Relaxed structures from a DFT study of the etch step (*Si)3SiH + HF(g) → (*Si)3SiF + H2(g) (HF replacing H) on Si(111), with one H on each top Si atom

They can include metastable forms and reference structures, such as a clean host or a free molecule. Learned potentials proposed many of the starting structures, and made any amorphous part.

A slab (FH19Si54), relaxed in r2SCAN+rVV10 with the first 27 atoms held:
74
Lattice="11.531 0 0 -5.7655 9.9861 0 0 0 25" pbc="T T F"
H 1.922 1.11 6
H 5.765 1.11 6
H 9.609 1.11 6
H 0 4.438 6
H 3.844 4.438 6
H 7.687 4.438 6
H -1.922 7.767 6
H 1.922 7.767 6
H 5.766 7.767 6
Si 1.922 1.11 7.496
Si 5.765 1.11 7.496
Si 9.609 1.11 7.496
Si 0 4.438 7.496
Si 3.844 4.438 7.496
Si 7.687 4.438 7.496
Si -1.922 7.767 7.496
Si 1.922 7.767 7.496
Si 5.766 7.767 7.496
Si 0 0 8.28
Si 3.844 0 8.28
Si 7.687 0 8.28
Si -1.922 3.329 8.28
Si 1.922 3.329 8.28
Si 5.766 3.329 8.28
Si -3.844 6.657 8.28
Si 0 6.657 8.28
Si 3.844 6.657 8.28
Si -1.921 3.328 10.629
Si 1.921 3.329 10.63
Si 5.768 3.329 10.63
Si -3.843 6.657 10.63
Si 0 6.656 10.63
Si 3.844 6.659 10.631
Si -1.922 9.983 10.625
Si 1.924 9.985 10.63
Si 5.764 9.985 10.63
Si 0 2.218 11.416
Si 3.845 2.216 11.405
Si 7.689 2.218 11.416
Si -1.921 5.546 11.418
Si 1.923 5.548 11.42
Si 5.766 5.548 11.419
Si -3.843 8.876 11.412
Si 0.001 8.876 11.412
Si 3.845 8.876 11.424
Si 0 2.217 13.767
Si 3.845 2.201 13.753
Si 7.69 2.217 13.767
Si -1.921 5.548 13.77
Si 1.915 5.555 13.775
Si 5.775 5.555 13.774
Si -3.842 8.874 13.76
Si 0 8.874 13.76
Si 3.845 8.874 13.778
Si 1.921 1.105 14.526
Si 5.77 1.105 14.526
Si 9.611 1.108 14.535
Si -0.001 4.434 14.534
Si 3.845 4.426 14.488
Si 7.691 4.434 14.534
Si -1.92 7.768 14.528
Si 1.918 7.774 14.542
Si 5.772 7.774 14.542
H 1.931 1.107 16.021
H 5.76 1.107 16.021
H 9.611 1.115 16.029
H 0.001 4.434 16.029
H 3.846 4.351 15.995
H 7.69 4.433 16.029
H -1.92 7.772 16.023
H 1.892 7.783 16.033
H 5.798 7.782 16.033
H 3.847 5.69 16.956
F 3.843 6.489 17.433

A slab (FH19Si54), relaxed in r2SCAN+rVV10 with the first 27 atoms held:
74
Lattice="11.531 0 0 -5.7655 9.9861 0 0 0 25" pbc="T T F"
H 1.922 1.11 6
H 5.765 1.11 6
H 9.609 1.11 6
H 0 4.438 6
H 3.844 4.438 6
H 7.687 4.438 6
H -1.922 7.767 6
H 1.922 7.767 6
H 5.766 7.767 6
Si 1.922 1.11 7.496
Si 5.765 1.11 7.496
Si 9.609 1.11 7.496
Si 0 4.438 7.496
Si 3.844 4.438 7.496
Si 7.687 4.438 7.496
Si -1.922 7.767 7.496
Si 1.922 7.767 7.496
Si 5.766 7.767 7.496
Si 0 0 8.28
Si 3.844 0 8.28
Si 7.687 0 8.28
Si -1.922 3.329 8.28
Si 1.922 3.329 8.28
Si 5.766 3.329 8.28
Si -3.844 6.657 8.28
Si 0 6.657 8.28
Si 3.844 6.657 8.28
Si 0.001 0 10.629
Si 7.688 0 10.629
Si -1.921 3.329 10.629
Si 1.921 3.328 10.629
Si 5.767 3.33 10.63
Si -3.845 6.657 10.631
Si -0.002 6.659 10.628
Si 3.846 6.658 10.63
Si -1.921 9.984 10.629
Si 0 2.219 11.416
Si 3.845 2.218 11.411
Si 7.689 2.218 11.415
Si -1.921 5.548 11.417
Si 1.921 5.549 11.41
Si 5.766 5.547 11.426
Si -3.843 8.876 11.417
Si 0.001 8.877 11.418
Si 3.844 8.877 11.415
Si 0.001 2.219 13.767
Si 3.846 2.208 13.762
Si 7.692 2.22 13.764
Si -1.922 5.549 13.767
Si 1.912 5.555 13.76
Si 5.778 5.554 13.784
Si -3.842 8.876 13.768
Si 0 8.876 13.77
Si 3.848 8.877 13.765
Si 1.922 1.108 14.53
Si 5.772 1.11 14.531
Si 9.611 1.109 14.53
Si -0.001 4.437 14.53
Si 3.838 4.436 14.492
Si 7.697 4.433 14.541
Si -1.921 7.767 14.534
Si 1.926 7.771 14.53
Si 5.767 7.776 14.542
H 1.927 1.112 16.025
H 5.767 1.116 16.026
H 9.61 1.109 16.025
H 0.006 4.441 16.025
H 3.781 4.407 15.998
H 7.709 4.423 16.034
H -1.921 7.766 16.029
H 1.928 7.762 16.026
H 5.766 7.792 16.034
H 4.926 5.088 17.006
F 5.584 5.451 17.554
